Relaxed structures: Pca21 PtGeSe(010) on Fm-3m PbS(100)

1 cell of PtGeSe(010) on 2 of PbS(100), with [100] along [001]; the film is strained by −1.1% and −1.5% in the plane and +1.0% along its normal. The learned potential PET-MAD placed the film on the substrate, for up to three pairs of terminations. DFT then relaxed up to 6 Å on each side of the interface, with the rest of the substrate held and the rest of the film rigid, and the same atoms of each slab alone.

The interface (16 Ge, 16 Pb, 16 Pt, 16 S and 16 Se atoms), relaxed in r2SCAN+rVV10:
80
Lattice="4.2033 4.2033 0 -4.2033 4.2033 0 0 0 60.48" pbc="T T F"
Pb -2.097 2.104 6.836
Pb -2.097 6.307 6.836
S 0.006 0.008 6.882
S 0.006 4.211 6.882
S -2.096 2.099 9.613
S -2.096 6.302 9.613
Pb -4.201 4.201 9.657
Pb 0.003 4.201 9.657
S 0 0 12.766
Pb -2.102 2.102 12.766
Pb 2.102 2.102 12.766
S 0 4.203 12.766
Pb 0 0 15.738
S -2.102 2.102 15.738
S 2.102 2.102 15.738
Pb 0 4.203 15.738
S 0 0 18.71
Pb -2.102 2.102 18.71
Pb 2.102 2.102 18.71
S 0 4.203 18.71
Pb 0 0 21.682
S -2.102 2.102 21.682
S 2.102 2.102 21.682
Pb 0 4.203 21.682
S 0.005 0.011 24.681
Pb 2.086 2.115 24.744
S -0.015 4.194 24.681
Pb 2.084 6.316 24.744
S 2.105 2.14 27.639
Pb -0.024 4.237 27.574
Pb 4.163 4.221 27.573
S 2.057 6.298 27.638
Se -0.315 3.565 30.588
Se -3.574 4.509 30.588
Pt 1.754 2.446 31.44
Pt 1.748 6.644 31.44
Ge 2.862 4.553 32.038
Ge -0.359 5.536 32.039
Ge 0.721 2.467 33.636
Ge -2.475 3.474 33.637
Pt -0.333 0.369 34.307
Pt -0.377 4.527 34.307
Se 1.734 5.694 35.083
Se -1.5 6.663 35.083
Se -0.358 3.591 36.753
Se -3.599 4.556 36.751
Pt 1.786 2.469 37.523
Pt 1.724 6.605 37.523
Ge 2.858 4.55 38.239
Ge -0.364 5.54 38.243
Ge 0.757 2.45 39.757
Ge -2.464 3.44 39.754
Pt -0.315 0.369 40.472
Pt -0.375 4.504 40.474
Se 1.744 5.695 41.244
Se -1.496 6.656 41.244
Se -0.358 3.591 42.905
Se -3.599 4.556 42.902
Pt 1.786 2.469 43.675
Pt 1.724 6.605 43.675
Ge 2.858 4.55 44.391
Ge -0.364 5.54 44.395
Ge 0.757 2.45 45.909
Ge -2.464 3.44 45.906
Pt -0.315 0.369 46.624
Pt -0.375 4.504 46.626
Se 1.744 5.695 47.395
Se -1.496 6.656 47.396
Se -0.376 3.591 49.062
Se -3.601 4.572 49.06
Pt 1.762 2.484 49.829
Pt 1.711 6.637 49.829
Ge 2.822 4.582 50.506
Ge -0.387 5.577 50.506
Ge 0.754 2.48 52.129
Ge -2.485 3.444 52.131
Pt -0.372 4.588 52.692
Pt 3.815 4.57 52.691
Se 1.753 5.708 53.605
Se -1.515 6.647 53.605

The strained slab of Pca21 PtGeSe(010) alone (16 Ge, 16 Pt and 16 Se atoms), relaxed in r2SCAN+rVV10:
48
Lattice="4.2033 4.2033 0 -4.2033 4.2033 0 0 0 38.4" pbc="T T F"
Se -0.314 3.578 7.65
Se -3.587 4.507 7.649
Pt 1.728 2.447 8.582
Pt -2.457 2.466 8.582
Ge 2.876 4.563 9.149
Ge -0.37 5.522 9.15
Ge 0.71 2.472 10.768
Ge -2.481 3.484 10.768
Pt -0.338 0.37 11.431
Pt -0.379 4.532 11.431
Se 1.731 5.696 12.206
Se -1.502 6.666 12.207
Se -0.354 3.586 13.88
Se -3.594 4.551 13.877
Pt 1.79 2.464 14.65
Pt 1.729 6.6 14.649
Ge 2.863 4.545 15.365
Ge -0.359 5.535 15.369
Ge 0.761 2.445 16.884
Ge -2.46 3.435 16.88
Pt -0.311 0.364 17.599
Pt -0.37 4.499 17.601
Se 1.748 5.69 18.37
Se -1.491 6.651 18.37
Se -0.354 3.586 20.032
Se -3.594 4.551 20.029
Pt 1.79 2.464 20.802
Pt 1.729 6.6 20.801
Ge 2.863 4.545 21.517
Ge -0.359 5.535 21.521
Ge 0.761 2.445 23.035
Ge -2.46 3.435 23.032
Pt -0.311 0.364 23.75
Pt -0.37 4.499 23.752
Se 1.748 5.69 24.522
Se -1.491 6.651 24.522
Se -0.372 3.587 26.188
Se -3.597 4.567 26.186
Pt 1.766 2.479 26.956
Pt 1.715 6.633 26.956
Ge 2.827 4.577 27.633
Ge -0.383 5.572 27.633
Ge 0.758 2.475 29.255
Ge -2.48 3.439 29.257
Pt -0.367 4.583 29.819
Pt 3.819 4.565 29.818
Se 1.757 5.704 30.732
Se -1.511 6.642 30.731
